Relaxed crystal structures

NaSnAs (R3m), relaxed in r2SCAN+rVV10:
{"group": "R3m", "cell": {"a": 3.99, "c": 17.904}, "sites": [["As", "3a", 0, 0, 0], ["Na", "3a", 0, 0, 0.2217], ["Sn", "3a", 0, 0, 0.7438]]}

KPbP (R3m), relaxed in r2SCAN+rVV10:
{"group": "R3m", "cell": {"a": 4.125, "c": 18.803}, "sites": [["P", "3a", 0, 0, 0], ["K", "3a", 0, 0, 0.2225], ["Pb", "3a", 0, 0, 0.7372]]}

BiTeI (R3m), relaxed in r2SCAN+rVV10:
{"group": "R3m", "cell": {"a": 4.35, "c": 21.336}, "sites": [["Bi", "3a", 0, 0, 0], ["Te", "3a", 0, 0, 0.2533], ["I", "3a", 0, 0, 0.7651]]}

PoTeSe (R3m), relaxed in r2SCAN+rVV10:
{"group": "R3m", "cell": {"a": 4.171, "c": 19.641}, "sites": [["Po", "3a", 0, 0, 0], ["Se", "3a", 0, 0, 0.2503], ["Te", "3a", 0, 0, 0.7637]]}

Po2S (R3m), relaxed in r2SCAN+rVV10:
{"group": "R3m", "cell": {"a": 4.155, "c": 19}, "sites": [["Po", "3a", 0, 0, 0], ["S", "3a", 0, 0, 0.2553], ["Po", "3a", 0, 0, 0.7721]]}

GaTeI (R3m), relaxed in r2SCAN:
{"group": "R3m", "cell": {"a": 4.171, "c": 21.743}, "sites": [["Ga", "3a", 0, 0, 0], ["Te", "3a", 0, 0, 0.6119], ["I", "3a", 0, 0, 0.1145]]}

GaPoI (R3m), relaxed in r2SCAN+rVV10:
{"group": "R3m", "cell": {"a": 4.249, "c": 20.945}, "sites": [["Ga", "3a", 0, 0, 0], ["Po", "3a", 0, 0, 0.6064], ["I", "3a", 0, 0, 0.1197]]}

InSeI (R3m), relaxed in r2SCAN:
{"group": "R3m", "cell": {"a": 4.155, "c": 21.566}, "sites": [["In", "3a", 0, 0, 0], ["Se", "3a", 0, 0, 0.6129], ["I", "3a", 0, 0, 0.1233]]}

InSeI (R3m), relaxed in r2SCAN+rVV10:
{"group": "R3m", "cell": {"a": 4.122, "c": 20.883}, "sites": [["In", "3a", 0, 0, 0], ["Se", "3a", 0, 0, 0.6106], ["I", "3a", 0, 0, 0.1272]]}
